Relaxed crystal structures

NaLuSe2 (R-3m), relaxed in r2SCAN+rVV10:
{"group": "R-3m", "cell": {"a": 4.034, "c": 20.562}, "sites": [["Na", "3a", 0, 0, 0], ["Lu", "3b", 0, 0, 0.5], ["Se", "6c", 0, 0, 0.2432]]}

RbLuSe2 (P63/mmc), relaxed in r2SCAN+rVV10:
{"group": "P6_3/mmc", "cell": {"a": 4.12, "c": 15.803}, "sites": [["Rb", "2d", "1/3", "2/3", 0.75], ["Lu", "2a", 0, 0, 0], ["Se", "4f", "1/3", "2/3", 0.0971]]}

CsLuS2 (R-3m), relaxed in r2SCAN+rVV10:
{"group": "R-3m", "cell": {"a": 3.979, "c": 24.011}, "sites": [["Cs", "3a", 0, 0, 0], ["Lu", "3b", 0, 0, 0.5], ["S", "6c", 0, 0, 0.2267]]}

RbLuSe2 (P63mc), relaxed in r2SCAN+rVV10:
{"group": "P6_3mc", "cell": {"a": 4.113, "c": 15.969}, "sites": [["Rb", "2b", "1/3", "2/3", 0.253], ["Lu", "2b", "1/3", "2/3", -0.0001], ["Se", "2a", 0, 0, 0.4035], ["Se", "2b", "1/3", "2/3", 0.5968]]}
